Relaxed structures from a DFT study of these cases:
- an O vacancy with added H near the interface of amorphous HfO2 on amorphous In2O3
- an O vacancy near the interface of amorphous HfO2 on amorphous In2O3

They can include metastable forms and reference structures, such as a clean host or a free molecule. Learned potentials proposed many of the starting structures, and made any amorphous part.

A periodic cell (HHf40In52O157, charge +3), relaxed in r2SCAN:
250
Lattice="11 0 0 0 11 0 0 0 26.2338" pbc="T T T"
O 7.732 3.72 0.014
O 10.791 9.447 -0.002
O 9.466 7.094 0.23
Hf 7.649 8.088 0.215
Hf 5.737 5.318 0.346
O 5.747 9.385 0.3
O 0.031 4.529 0.37
In 1.866 5.626 0.427
O 3.997 6.285 0.412
O 0.974 0.763 0.626
In 9.772 0.235 0.673
O 7.652 0.911 0.776
O 2.702 3.635 1.01
O 2.727 9.613 1.124
In 4.175 8.143 1.312
In 5.664 0.275 1.451
In 0.721 2.89 1.463
O 3.719 1.216 1.641
O 6.593 6.976 1.559
O 8.61 9.343 1.605
O 1.583 7.152 1.949
In 10.741 8.252 1.87
O 9.839 1.995 1.953
In 7.848 2.852 2.119
O 5.589 4.504 2.146
In 2.058 0.11 2.487
O 6.05 1.94 2.697
In 4.162 3.014 2.741
O 0.931 4.684 2.918
O 0.201 10.063 3.044
O 8.164 4.676 3.196
O 1.293 1.916 3.332
O 4.316 7.405 3.319
In 7.518 9.259 3.329
O 5.606 10.143 3.284
In 6.309 6.003 3.473
In 10.104 5.318 3.636
In 2.348 6.374 3.716
O 10.029 7.422 3.685
In 10.222 1.483 4.016
O 8.194 2.011 4.148
O 3.471 4.503 4.154
O 7.133 7.626 4.43
O 2.66 10.551 4.528
In 6.304 0.94 4.658
O 4.303 2.011 4.695
In 1.568 3.571 4.67
In 4.244 9.026 4.787
O 10.389 3.45 4.927
O 7.93 10.457 4.948
In 0.779 9.554 5.028
O 2.258 8.007 5.153
In 8.118 3.734 5.385
O 6.314 5.089 5.427
O 1.272 5.588 5.523
In 8.901 7.569 5.577
O 10.727 0.459 5.731
O 9.186 5.55 5.697
In 4.749 3.722 5.857
O 5.083 10.688 6.136
In 3.199 0.862 6.177
O 6.651 2.464 6.261
O 1.84 2.57 6.467
O 10.355 8.861 6.456
O 4.592 7.937 6.615
In 9.004 10.544 6.697
In 10.773 4.864 6.879
In 2.613 6.737 6.902
O 7.583 7.941 7.15
O 4.119 5.223 7.226
In 5.968 6.375 7.212
O 4.203 2.344 7.518
In 0.336 1.634 7.602
O 9.81 3.162 7.704
O 1.894 10.933 7.673
In 5.704 9.428 7.827
In 6.049 1.489 8.001
O 1.504 5.034 8.129
O 7.418 10.841 8.073
O 10.128 0.132 8.434
O 1.586 7.726 8.412
O 9.838 6.016 8.506
In 2.952 3.659 8.55
O 7.215 5.219 8.634
In 0.461 9.429 8.577
In 8.217 7.281 9.064
O 5.96 7.767 9.075
O 4.741 10.987 9.056
O 1.538 2.189 9.425
In 9.057 4.032 9.472
In 0.646 6.228 9.578
O 9.675 8.817 9.64
In 2.743 0.401 9.66
O 6.545 2.367 9.796
In 8.656 10.934 10.007
O 4.068 4.338 10.113
In 6.098 4.419 10.231
O 1.431 9.99 10.454
O 10.75 4.606 10.61
O 9.445 1.952 10.671
O 6.768 10.133 10.865
In 5.582 0.882 11.007
In 5.752 8.079 11.114
In 0.45 2.719 11.217
O 7.961 7.414 11.181
O 3.659 7.468 11.217
O 7.964 4.368 11.331
O 3.597 1.155 11.453
O 0.652 7.101 11.457
O 5.811 5.951 11.699
In 9.816 8.284 11.731
In 3.738 5.448 11.902
In 2.092 8.616 11.859
O 9.15 10.304 12.014
O 1.994 4.227 12.057
In 8.396 2.669 12.471
O 6.842 1.286 12.597
In 0.245 5.408 12.79
In 7.679 5.982 12.763
O 1.006 1.471 12.927
In 3.034 2.489 13.041
O 4.707 3.697 13.044
O 10.336 3.583 13.07
O 5.915 8.805 13.106
In 7.309 10.341 13.194
O 9.57 6.82 13.324
O 0.281 9.027 13.325
In 10.453 10.954 13.448
O 3.193 9.024 13.578
O 3.903 6.075 14.04
O 9.269 1.567 14.142
O 7.38 3.759 14.246
O 6.444 6.355 14.484
O 3.656 1.179 14.624
O 1.643 3.844 14.641
Hf 4.743 8.001 14.55
In 2.328 10.538 14.618
Hf 5.472 4.439 14.714
O 0.8 6.4 14.652
O 8.86 9.428 14.696
Hf 0.163 2.613 14.778
Hf 10.459 7.942 15.046
O 0.526 0.422 15.242
O 6.904 0.413 15.201
Hf 2.476 5.618 15.494
Hf 8.017 2.356 15.675
O 9.804 3.694 15.806
O 3.764 3.979 15.836
O 6.25 8.598 15.812
O 1.202 8.75 15.858
O 9.018 6.562 15.986
O 3.906 9.914 16.017
Hf 5.009 0.726 16.137
O 3.541 7.259 16.222
O 5.987 2.664 16.276
Hf 7.103 6.932 16.478
Hf 8.032 10.131 16.49
O 9.073 0.892 16.709
O 5.801 5.384 16.662
O 0.965 2.216 16.856
O 10.067 9.525 17.046
Hf 2.624 8.787 17.148
Hf 10.989 0.451 17.302
Hf 2.723 3.117 17.334
Hf 9.486 4.968 17.346
O 1.944 5.077 17.447
O 8.132 3.332 17.544
O 3.663 1.245 17.594
O 6.161 10.74 17.567
O 7.842 8.434 17.749
Hf 6.312 4.043 17.974
O 10.628 6.803 17.993
O 1.642 10.473 18.095
O 7.694 5.695 18.294
O 4.392 3.614 18.47
O 10.767 4.304 18.732
O 2.31 7.707 18.811
Hf 9.799 8.535 18.868
O 8.327 10.399 18.942
O 5.737 7.575 19.028
O 10.535 1.36 19.132
Hf 6.446 9.501 19.061
Hf 1.083 5.986 19.181
Hf 2.951 0.346 19.399
O 4.177 9.68 19.406
O 2.245 2.569 19.532
O 3.115 5.721 19.994
O 6.149 4.343 20.116
O 8.639 7.52 20.076
Hf 0.27 2.963 20.187
Hf 3.887 7.694 20.201
O 10.48 9.919 20.234
Hf 7.002 6.373 20.267
Hf 9.071 0.595 20.36
O 4.45 1.347 20.351
Hf 4.214 3.353 20.422
O 0.2 7.478 20.465
O 7.28 1.693 20.705
H 3.027 5.37 20.927
O 0.533 4.87 21.023
O 6.727 10.03 21.076
O 8.501 5.124 21.174
O 1.919 10.866 21.178
O 9.589 2.521 21.303
O 5.351 6.894 21.37
Hf 0.801 9.121 21.635
Hf 5.804 0.726 21.816
Hf 7.48 3.489 21.777
Hf 9.776 6.592 21.85
O 2.676 8.095 21.778
O 3.146 4.274 21.913
O 1.04 2.398 22.095
O 5.368 2.771 22.225
O 7.742 7.456 22.22
O 9.178 0.104 22.324
O 9.955 8.55 22.61
O 4.191 10.994 22.784
Hf 7.965 9.479 22.893
Hf 2.316 0.982 23.011
Hf 1.242 4.391 22.995
O 6.378 4.859 22.987
O 0.701 6.475 22.975
Hf 10.107 1.774 23.324
Hf 6.2 6.855 23.367
O 8.104 2.753 23.511
O 6.769 0.294 23.62
Hf 4.404 4.273 23.566
O 4.309 6.345 23.675
O 6.059 8.864 23.66
O 1.137 9.068 23.717
Hf 2.492 7.3 23.844
O 0.647 0.559 23.944
O 2.961 2.711 23.911
O 10.638 3.669 23.947
O 9.384 6.257 23.917
O 2.396 5.175 24.451
Hf 4.917 10.256 24.604
Hf 10.406 7.912 24.663
O 8.521 8.996 24.776
O 3.46 8.822 24.881
O 3.035 0.343 24.957
O 9.262 1.178 25.08
Hf 7.333 1.825 25.178
O 6.807 6.545 25.299
O 5.044 3.788 25.42
In 9.397 4.804 25.409
O 1.234 7.364 25.509
O 5.411 1.066 25.634
Hf 1.706 9.983 25.619
In 3.521 2.189 25.936

A periodic cell (HHf40In52O157, charge +1), relaxed in r2SCAN:
250
Lattice="11 0 0 0 11 0 0 0 26.2338" pbc="T T T"
O 7.773 3.72 0.007
O 9.523 7.179 0.24
Hf 7.714 8.164 0.185
Hf 5.698 5.415 0.339
O 5.83 9.478 0.273
O 0.011 4.594 0.371
In 1.858 5.699 0.433
O 3.982 6.379 0.499
In 9.815 0.266 0.645
O 1.024 0.81 0.606
O 7.681 0.949 0.77
O 2.701 3.683 0.998
O 2.806 9.632 1.151
In 5.685 0.34 1.425
In 0.732 2.937 1.439
In 4.344 8.235 1.367
O 3.735 1.266 1.618
O 6.546 7.155 1.608
O 8.655 9.4 1.618
O 9.867 2.023 1.928
In 10.723 8.298 1.859
O 1.504 7.166 1.996
In 7.872 2.878 2.081
O 5.604 4.569 2.129
In 2.087 0.136 2.471
O 6.061 1.993 2.69
In 4.173 3.06 2.707
O 0.927 4.686 2.912
O 0.209 10.108 3.04
O 8.169 4.696 3.182
O 5.599 10.145 3.231
O 1.304 1.93 3.315
In 7.504 9.23 3.299
O 4.306 7.419 3.363
In 6.317 6.025 3.475
In 10.11 5.353 3.616
In 2.351 6.394 3.708
O 9.966 7.458 3.681
In 10.239 1.48 3.979
O 8.207 2.001 4.116
O 3.472 4.511 4.142
O 7.09 7.646 4.468
O 2.661 10.547 4.511
In 6.301 0.934 4.625
O 4.298 2.003 4.668
In 1.571 3.573 4.653
In 4.236 9.025 4.811
O 10.388 3.452 4.904
O 7.9 10.44 4.932
In 0.769 9.562 5.019
O 2.237 8.015 5.168
In 8.121 3.715 5.361
O 6.312 5.065 5.417
O 1.253 5.589 5.497
In 8.871 7.564 5.589
O 10.698 0.448 5.704
O 9.174 5.546 5.674
In 4.746 3.699 5.843
O 5.082 10.667 6.128
In 3.191 0.847 6.154
O 6.652 2.43 6.243
O 1.821 2.536 6.436
O 10.329 8.857 6.446
O 4.567 7.915 6.632
In 8.972 10.542 6.68
In 10.751 4.825 6.844
In 2.594 6.707 6.885
O 4.096 5.192 7.201
In 5.936 6.335 7.216
O 7.545 7.9 7.168
O 4.189 2.319 7.499
In 0.314 1.587 7.565
O 9.766 3.111 7.635
O 1.868 10.878 7.615
In 5.689 9.366 7.858
In 6.023 1.432 7.97
O 1.49 4.968 8.078
O 7.391 10.787 8.081
O 10.102 0.087 8.415
O 1.534 7.664 8.379
O 9.811 5.976 8.475
In 0.411 9.369 8.545
In 2.926 3.601 8.564
O 7.191 5.147 8.6
O 4.702 10.934 9.016
In 8.173 7.208 9.071
O 5.917 7.686 9.104
O 1.501 2.115 9.376
In 9.02 3.948 9.418
In 0.63 6.135 9.54
In 2.701 0.328 9.62
O 9.604 8.792 9.628
O 6.491 2.292 9.778
In 8.615 10.834 10.029
O 4.059 4.338 10.075
In 6.076 4.353 10.203
O 1.415 9.902 10.394
O 10.731 4.471 10.507
O 9.387 1.837 10.612
O 6.681 10.016 10.86
In 5.527 0.79 10.981
In 0.401 2.585 11.187
O 7.929 7.305 11.175
In 5.71 7.986 11.179
O 7.941 4.264 11.272
O 3.613 7.388 11.272
O 3.549 1.14 11.383
O 0.6 7.015 11.387
O 5.796 5.853 11.709
In 9.76 8.21 11.701
O 1.981 4.155 11.896
In 3.733 5.363 11.942
In 2.027 8.553 11.863
O 9.044 10.217 12.086
In 8.348 2.544 12.411
O 6.768 1.186 12.573
In 0.259 5.277 12.677
In 7.668 5.829 12.753
O 0.948 1.357 12.896
In 2.976 2.387 13.049
O 10.282 3.491 12.968
O 4.615 3.646 13.11
O 5.872 8.671 13.206
O 0.214 8.919 13.174
In 7.211 10.258 13.248
O 9.55 6.685 13.272
O 3.13 9.057 13.555
In 10.382 10.79 13.588
O 9.233 1.475 14.071
O 7.31 3.596 14.142
O 4.019 6.032 14.112
O 1.645 3.736 14.405
O 0.848 6.293 14.476
O 3.685 1.038 14.577
O 6.699 6.119 14.581
Hf 0.134 2.53 14.705
Hf 4.534 8.051 14.698
In 2.257 10.47 14.744
Hf 5.456 4.341 14.78
O 8.944 9.322 14.836
Hf 10.443 7.727 14.916
O 6.937 0.324 15.222
O 0.515 0.455 15.306
Hf 2.454 5.441 15.411
Hf 7.957 2.256 15.594
O 1.011 8.772 15.646
O 9.717 3.635 15.663
O 3.668 3.876 15.942
O 6.078 8.437 15.924
O 9.189 6.506 16.131
O 3.749 9.761 16.113
Hf 4.919 0.624 16.165
O 5.934 2.619 16.217
O 3.267 7.198 16.172
Hf 7.131 6.892 16.476
Hf 8.202 10.208 16.603
O 9.176 0.991 16.664
O 0.912 2.417 16.71
O 5.723 5.391 16.709
Hf 2.14 8.468 17.23
Hf 9.414 4.773 17.257
O 1.777 5.129 17.303
O 10.183 9.833 17.279
Hf 0.124 0.687 17.529
O 8.057 3.273 17.464
O 3.663 1.199 17.608
Hf 2.603 3.182 17.611
O 6.186 10.732 17.557
O 7.981 8.443 17.717
O 0.34 7.393 17.909
Hf 6.269 4.014 17.976
O 1.68 10.263 18.136
O 7.703 5.64 18.239
O 4.448 3.44 18.534
O 10.636 4.55 18.772
Hf 9.973 8.646 18.898
O 8.322 10.457 18.941
O 2.672 7.434 18.974
O 10.119 1.627 19.087
O 1.561 1.736 19.055
O 5.897 7.623 19.11
Hf 6.491 9.555 19.082
Hf 1.211 5.957 19.219
Hf 2.975 0.285 19.389
O 2.192 4.06 19.575
O 4.42 9.754 19.721
H 4.031 5.738 19.891
O 8.951 7.291 19.961
Hf 0.271 3.034 20.139
O 6.228 4.42 20.11
Hf 7.157 6.38 20.211
O 10.49 10.018 20.303
Hf 8.943 0.669 20.41
Hf 4.112 7.696 20.354
Hf 4.19 3.788 20.485
O 0.392 7.538 20.497
O 4.026 1.627 20.586
O 7.207 1.812 20.674
O 6.864 10.215 21.079
O 0.322 4.995 21.157
O 1.972 10.797 21.208
O 8.488 5.16 21.301
O 9.6 2.573 21.373
O 5.537 6.828 21.47
Hf 5.674 0.852 21.724
Hf 0.868 9.146 21.691
Hf 7.485 3.536 21.846
Hf 9.904 6.588 21.814
O 1.178 2.527 21.948
O 2.789 8.032 21.867
O 3.196 4.682 22.004
O 7.825 7.622 22.073
O 5.38 2.898 22.246
O 9.19 0.187 22.375
O 10.032 8.593 22.628
O 4.21 10.966 22.761
Hf 2.391 1.062 22.893
Hf 8.012 9.569 22.866
Hf 1.318 4.484 22.977
O 6.456 4.866 23.148
O 0.715 6.557 23.114
Hf 10.152 1.832 23.315
Hf 6.429 6.871 23.375
O 6.722 0.429 23.546
O 8.181 2.855 23.578
Hf 4.444 4.393 23.622
O 6.154 8.902 23.681
O 1.23 9.111 23.75
O 0.714 0.646 23.808
O 2.995 2.807 23.857
O 9.322 6.309 23.898
O 4.515 6.459 23.87
Hf 2.627 7.346 23.889
O 10.758 3.687 23.972
O 2.472 5.265 24.498
Hf 10.484 7.927 24.643
Hf 4.983 10.321 24.568
O 8.577 9.047 24.766
O 3.063 0.402 24.908
O 3.549 8.886 24.911
O 9.291 1.183 25.059
Hf 7.367 1.851 25.159
In 9.408 4.785 25.328
O 6.905 6.576 25.379
O 5.016 3.858 25.497
O 5.432 1.131 25.626
O 1.32 7.467 25.551
Hf 1.794 9.998 25.625
In 3.507 2.235 25.897
O 10.853 9.506 26.212

A periodic cell (HHf40In52O157, charge +2, net moment 1 μB), relaxed in r2SCAN:
250
Lattice="11 0 0 0 11 0 0 0 26.2338" pbc="T T T"
O 9.51 7.067 0.244
Hf 7.705 8.062 0.236
O 5.823 9.416 0.23
O 0.011 4.489 0.338
Hf 5.554 5.426 0.304
O 3.862 6.398 0.467
O 1.003 0.774 0.58
In 1.782 5.641 0.626
In 9.805 0.19 0.684
O 7.705 0.805 0.736
O 2.703 3.637 0.969
O 2.78 9.648 1.108
In 5.702 0.299 1.395
In 0.728 2.854 1.408
In 4.289 8.232 1.403
O 3.76 1.245 1.587
O 6.426 7.116 1.567
O 8.649 9.28 1.648
O 9.838 1.974 1.935
In 10.727 8.293 1.907
O 1.536 7.237 2.042
In 7.883 2.916 2.086
O 5.588 4.542 2.07
In 2.095 0.126 2.466
O 6.103 1.961 2.643
In 4.192 3.032 2.695
O 0.971 4.73 2.85
O 8.237 4.837 2.875
O 0.183 10.141 3.022
O 5.564 10.136 3.211
O 1.31 1.933 3.287
In 7.465 9.261 3.328
In 6.437 5.949 3.432
O 4.274 7.451 3.384
In 10.108 5.317 3.589
O 10.079 7.438 3.744
In 2.362 6.44 3.765
In 10.215 1.512 3.985
O 3.507 4.505 4.124
O 8.201 2.174 4.175
O 7.144 7.608 4.424
O 2.637 10.584 4.509
In 6.314 0.996 4.626
In 1.609 3.589 4.61
O 4.335 2.009 4.661
In 4.209 9.058 4.814
O 10.458 3.486 4.876
O 7.907 10.538 4.891
In 0.741 9.585 5.01
O 2.221 8.068 5.221
O 6.39 5.024 5.409
O 1.338 5.595 5.519
In 8.911 7.557 5.577
O 10.67 0.483 5.708
In 8.221 3.644 5.685
O 9.191 5.532 5.656
In 4.769 3.721 5.831
O 5.058 10.677 6.144
In 3.181 0.875 6.156
O 6.646 2.398 6.325
O 1.818 2.587 6.434
O 10.319 8.896 6.471
O 4.57 7.92 6.629
In 8.937 10.552 6.681
In 10.812 4.905 6.835
In 2.627 6.766 6.929
O 7.552 7.92 7.128
O 4.125 5.209 7.212
In 5.972 6.357 7.157
In 0.293 1.642 7.535
O 4.175 2.339 7.499
O 9.678 3.203 7.561
O 1.848 10.949 7.65
In 5.633 9.394 7.858
In 5.982 1.438 8.033
O 1.486 5.044 8.13
O 7.365 10.788 8.121
O 10.075 0.165 8.405
O 1.563 7.743 8.427
In 2.935 3.662 8.524
O 9.812 6.034 8.463
In 0.407 9.44 8.533
O 7.192 5.171 8.615
In 8.171 7.286 9.049
O 5.934 7.725 9.094
O 4.663 10.961 9.081
O 1.469 2.213 9.381
In 9.001 4.053 9.419
In 2.658 0.419 9.65
In 0.608 6.24 9.563
O 9.614 8.835 9.618
O 6.455 2.323 9.838
In 8.602 10.909 9.985
O 4.008 4.337 10.126
In 6.039 4.4 10.207
O 1.349 10.006 10.443
O 9.386 1.938 10.636
O 10.683 4.607 10.568
O 6.622 10.04 10.945
In 5.481 0.83 11.03
In 0.391 2.735 11.17
O 3.583 7.447 11.246
O 7.927 7.386 11.169
In 5.668 8.037 11.153
O 7.905 4.335 11.315
O 0.601 7.096 11.442
O 3.502 1.173 11.468
O 5.762 5.919 11.711
In 9.764 8.271 11.702
In 2.03 8.638 11.847
In 3.694 5.442 11.935
O 9.044 10.284 11.991
O 1.931 4.249 12.062
In 8.294 2.604 12.418
O 6.746 1.209 12.616
In 7.659 5.955 12.718
In 0.19 5.408 12.772
O 0.935 1.49 12.872
O 10.252 3.578 13.039
In 2.963 2.474 13.079
O 4.588 3.738 13.112
O 5.848 8.641 13.231
O 0.188 9.039 13.226
In 7.205 10.241 13.174
O 9.537 6.799 13.336
In 10.43 10.976 13.33
O 3.152 9.131 13.543
O 9.169 1.493 14.064
O 7.247 3.555 14.223
O 3.967 6.154 14.163
O 1.582 3.8 14.62
O 6.712 6.119 14.576
O 0.801 6.417 14.612
O 3.569 1.18 14.731
Hf 0.072 2.592 14.7
Hf 4.545 8.133 14.705
O 8.732 9.296 14.673
In 2.236 10.546 14.697
Hf 5.448 4.399 14.77
Hf 10.43 7.968 14.997
O 6.773 0.304 15.235
O 0.421 0.497 15.203
Hf 2.426 5.56 15.47
Hf 7.864 2.193 15.61
O 1.141 8.899 15.616
O 9.667 3.565 15.733
O 3.699 3.962 15.887
O 6.166 8.48 15.914
O 3.771 9.806 16.083
Hf 4.887 0.632 16.245
O 9.219 6.523 16.224
O 5.869 2.584 16.308
O 3.327 7.208 16.379
Hf 7.137 6.851 16.461
Hf 8.01 10.035 16.463
O 8.998 0.816 16.639
O 5.72 5.394 16.723
O 0.888 2.247 16.899
O 10.068 9.452 16.916
Hf 2.221 8.608 17.241
Hf 10.911 0.501 17.291
Hf 9.36 4.743 17.279
Hf 2.65 3.116 17.413
O 1.847 5.071 17.402
O 8.033 3.2 17.509
O 6.126 10.68 17.642
O 3.586 1.158 17.77
O 7.905 8.36 17.757
Hf 6.248 3.985 17.993
O 0.652 7.446 18.059
O 1.493 10.487 18.065
O 7.663 5.595 18.25
O 4.364 3.562 18.5
H 3.665 6.111 18.654
O 10.615 4.516 18.763
Hf 9.934 8.568 18.811
O 8.526 10.376 18.794
O 3.134 8.874 19.063
Hf 6.663 9.53 19.124
O 10.486 1.374 19.151
O 5.889 7.674 19.225
Hf 1.168 5.835 19.283
Hf 3.058 10.902 19.424
O 2.069 3.389 19.487
O 3.253 6.23 19.527
O 9.034 7.169 19.898
O 6.147 4.357 20.094
Hf 0.155 2.996 20.194
Hf 7.153 6.303 20.24
O 10.47 9.806 20.288
O 4.894 10.063 20.263
Hf 9.018 0.517 20.435
Hf 4.115 3.426 20.474
O 3.869 1.44 20.607
O 7.196 1.649 20.579
O 0.513 7.375 20.573
Hf 4.188 7.894 20.555
O 7.285 10.131 21.03
O 0.347 4.887 21.119
O 1.931 10.696 21.147
O 9.517 2.445 21.316
O 8.485 5.028 21.251
O 5.495 6.705 21.468
Hf 5.707 0.58 21.63
Hf 0.853 9.022 21.723
Hf 7.439 3.385 21.787
O 3.197 4.539 21.843
Hf 9.895 6.471 21.842
O 1.083 2.392 21.941
O 7.83 7.482 22.008
O 2.802 8.007 21.985
O 5.366 2.704 22.14
O 9.337 0.065 22.38
O 10.026 8.459 22.629
O 4.208 10.896 22.78
Hf 2.434 0.99 22.872
Hf 8.07 9.471 22.884
Hf 1.335 4.378 22.994
O 6.436 4.746 23.062
O 0.686 6.41 23.129
Hf 10.182 1.735 23.325
Hf 6.483 6.749 23.395
O 6.767 0.237 23.462
O 8.165 2.686 23.495
Hf 4.436 4.328 23.541
O 6.132 8.785 23.564
O 0.777 0.543 23.832
O 2.963 2.754 23.779
O 1.177 8.983 23.802
O 10.728 3.628 23.926
O 9.25 6.216 23.876
O 4.557 6.374 23.896
Hf 2.62 7.245 23.996
O 2.537 5.158 24.406
Hf 5.011 10.22 24.566
Hf 10.473 7.816 24.692
O 8.548 8.916 24.784
O 3.103 0.386 24.899
O 3.514 8.847 24.912
O 9.35 1.087 25.048
Hf 7.413 1.753 25.151
In 9.39 4.727 25.347
O 4.997 3.822 25.425
O 6.905 6.462 25.386
O 5.476 1.067 25.559
O 1.264 7.256 25.571
Hf 1.763 10.037 25.59
In 3.551 2.211 25.87
O 7.825 3.551 26.173
O 10.849 9.427 26.214

A periodic cell (HHf40In52O157, charge +3), relaxed in r2SCAN:
250
Lattice="11 0 0 0 11 0 0 0 26.2338" pbc="T T T"
Hf 7.711 8.071 0.228
O 10.995 4.503 0.346
Hf 5.584 5.405 0.298
O 9.514 7.092 0.266
O 5.817 9.422 0.255
O 3.886 6.379 0.461
O 1.006 0.772 0.589
In 1.795 5.634 0.565
In 9.801 0.197 0.673
O 7.69 0.858 0.758
O 2.695 3.639 0.974
O 2.77 9.634 1.126
In 5.684 0.305 1.404
In 0.725 2.863 1.414
In 4.281 8.221 1.366
O 3.741 1.242 1.588
O 6.463 7.098 1.569
O 8.645 9.323 1.636
O 9.855 1.972 1.928
In 10.73 8.289 1.889
O 1.526 7.197 2.031
In 7.874 2.849 2.066
O 5.565 4.551 2.079
In 2.089 0.12 2.47
O 6.062 1.971 2.659
In 4.168 3.032 2.696
O 0.933 4.698 2.865
O 0.187 10.124 3.042
O 8.157 4.684 3.154
O 5.579 10.147 3.235
O 1.31 1.924 3.3
In 7.484 9.254 3.32
In 6.303 6.004 3.443
O 4.291 7.428 3.368
In 10.102 5.334 3.599
In 2.349 6.411 3.749
O 10.015 7.437 3.707
In 10.234 1.476 3.982
O 8.198 2.007 4.115
O 3.471 4.507 4.126
O 7.12 7.617 4.423
O 2.645 10.562 4.519
In 6.29 0.953 4.624
In 1.567 3.579 4.627
O 4.301 2.008 4.662
In 4.218 9.042 4.813
O 10.394 3.459 4.88
O 7.874 10.456 4.95
In 0.751 9.571 5.022
O 2.225 8.036 5.197
In 8.108 3.726 5.345
O 6.3 5.079 5.4
O 1.271 5.586 5.506
In 8.88 7.56 5.579
O 10.694 0.465 5.717
O 9.17 5.538 5.673
In 4.734 3.72 5.83
O 5.06 10.688 6.142
In 3.179 0.872 6.16
O 6.647 2.45 6.245
O 1.818 2.576 6.436
O 10.317 8.875 6.455
O 4.56 7.934 6.633
In 8.962 10.555 6.684
In 10.758 4.855 6.849
In 2.59 6.742 6.915
O 7.539 7.92 7.143
O 4.098 5.215 7.211
In 5.943 6.364 7.193
O 4.184 2.351 7.496
In 0.311 1.631 7.571
O 9.786 3.16 7.675
O 1.861 10.938 7.655
In 5.653 9.409 7.854
In 6.018 1.478 7.982
O 1.479 5.036 8.113
O 7.378 10.818 8.101
O 10.09 0.136 8.415
O 1.549 7.729 8.414
In 2.932 3.663 8.535
O 9.8 6.015 8.478
O 7.176 5.192 8.627
In 0.413 9.428 8.553
In 8.168 7.27 9.056
O 5.92 7.74 9.095
O 4.689 10.987 9.051
O 1.502 2.198 9.397
In 9.009 4.033 9.434
In 0.605 6.221 9.559
O 9.614 8.821 9.619
In 2.686 0.405 9.653
O 6.486 2.336 9.798
In 8.608 10.901 9.991
O 4.017 4.336 10.125
In 6.045 4.399 10.217
O 1.378 9.992 10.437
O 10.695 4.598 10.583
O 9.399 1.917 10.651
O 6.647 10.046 10.913
In 5.511 0.839 10.994
In 0.403 2.723 11.177
O 3.588 7.441 11.247
O 7.925 7.382 11.17
In 5.675 8.035 11.157
O 7.914 4.328 11.31
O 0.603 7.09 11.431
O 3.536 1.166 11.456
O 5.769 5.917 11.714
In 9.765 8.263 11.706
In 3.702 5.439 11.943
In 2.031 8.623 11.858
O 9.053 10.277 11.993
O 1.945 4.238 12.058
In 8.312 2.604 12.426
O 6.758 1.213 12.592
In 7.665 5.947 12.722
In 0.2 5.399 12.769
O 0.951 1.477 12.872
O 10.263 3.569 13.039
In 2.979 2.464 13.071
O 4.599 3.736 13.109
O 5.852 8.659 13.218
O 0.198 9.031 13.217
In 7.211 10.253 13.175
O 9.543 6.79 13.331
In 10.43 10.963 13.348
O 3.158 9.129 13.543
O 9.177 1.49 14.067
O 7.258 3.559 14.216
O 3.974 6.154 14.16
O 1.588 3.804 14.616
O 6.714 6.123 14.575
O 0.812 6.418 14.599
O 3.579 1.179 14.723
Hf 0.085 2.59 14.704
Hf 4.553 8.136 14.705
O 8.752 9.306 14.666
In 2.244 10.547 14.697
Hf 5.455 4.399 14.771
Hf 10.438 7.961 14.995
O 6.78 0.308 15.224
O 0.43 0.497 15.206
Hf 2.433 5.562 15.468
Hf 7.874 2.198 15.611
O 1.143 8.9 15.613
O 9.675 3.566 15.732
O 3.704 3.963 15.887
O 6.182 8.487 15.903
O 3.779 9.808 16.08
Hf 4.894 0.636 16.241
O 9.226 6.526 16.22
O 5.878 2.59 16.303
O 3.334 7.215 16.372
Hf 7.144 6.854 16.461
Hf 8.018 10.038 16.459
O 9.002 0.82 16.64
O 5.727 5.396 16.722
O 0.893 2.252 16.898
O 10.072 9.459 16.921
Hf 2.224 8.612 17.238
Hf 10.914 0.506 17.295
Hf 9.367 4.745 17.278
Hf 2.655 3.122 17.414
O 1.851 5.077 17.4
O 8.039 3.205 17.509
O 6.135 10.685 17.634
O 3.593 1.163 17.766
O 7.911 8.365 17.757
Hf 6.255 3.989 17.994
O 0.656 7.451 18.058
O 1.497 10.492 18.063
O 7.67 5.6 18.25
O 4.369 3.568 18.501
H 3.667 6.113 18.652
O 10.618 4.521 18.767
Hf 9.938 8.575 18.811
O 8.529 10.382 18.799
O 3.136 8.882 19.061
Hf 6.666 9.539 19.122
O 10.486 1.383 19.155
O 5.894 7.682 19.223
Hf 1.171 5.84 19.281
Hf 3.062 10.911 19.42
O 2.071 3.397 19.492
O 3.258 6.232 19.527
O 9.037 7.176 19.903
O 6.151 4.364 20.098
Hf 0.157 3.003 20.198
Hf 7.158 6.311 20.235
O 10.473 9.814 20.29
O 4.896 10.072 20.261
Hf 9.019 0.525 20.436
Hf 4.115 3.437 20.474
Hf 4.19 7.901 20.547
O 3.882 1.45 20.601
O 7.199 1.661 20.588
O 0.515 7.382 20.573
O 7.284 10.142 21.035
O 0.347 4.894 21.126
O 1.935 10.709 21.148
O 9.518 2.454 21.327
O 8.485 5.038 21.258
O 5.498 6.712 21.464
Hf 5.705 0.591 21.626
Hf 0.856 9.032 21.717
Hf 7.439 3.398 21.791
Hf 9.899 6.48 21.839
O 1.083 2.396 21.946
O 3.196 4.547 21.854
O 7.833 7.491 22.015
O 2.808 8.021 21.981
O 5.365 2.717 22.147
O 9.338 0.072 22.384
O 10.03 8.466 22.632
O 4.21 10.908 22.785
Hf 2.426 0.993 22.876
Hf 8.075 9.477 22.883
Hf 1.34 4.384 22.995
O 6.436 4.755 23.073
O 0.698 6.42 23.13
Hf 10.182 1.738 23.325
Hf 6.47 6.763 23.385
O 6.769 0.261 23.473
O 8.172 2.726 23.517
Hf 4.439 4.328 23.541
O 6.137 8.8 23.574
O 0.772 0.554 23.844
O 2.96 2.759 23.785
O 1.183 8.998 23.798
O 10.74 3.626 23.935
O 9.269 6.223 23.888
O 4.545 6.378 23.882
Hf 2.622 7.256 23.982
O 2.526 5.166 24.431
Hf 5.007 10.231 24.564
Hf 10.475 7.823 24.688
O 8.559 8.93 24.787
O 3.098 0.383 24.904
O 3.521 8.846 24.925
O 9.328 1.093 25.05
Hf 7.397 1.762 25.139
In 9.392 4.702 25.318
O 4.998 3.812 25.427
O 6.901 6.483 25.378
O 5.469 1.067 25.569
O 1.273 7.288 25.572
Hf 1.763 10.032 25.593
In 3.539 2.21 25.869
O 7.805 3.585 26.197
O 10.85 9.437 26.22
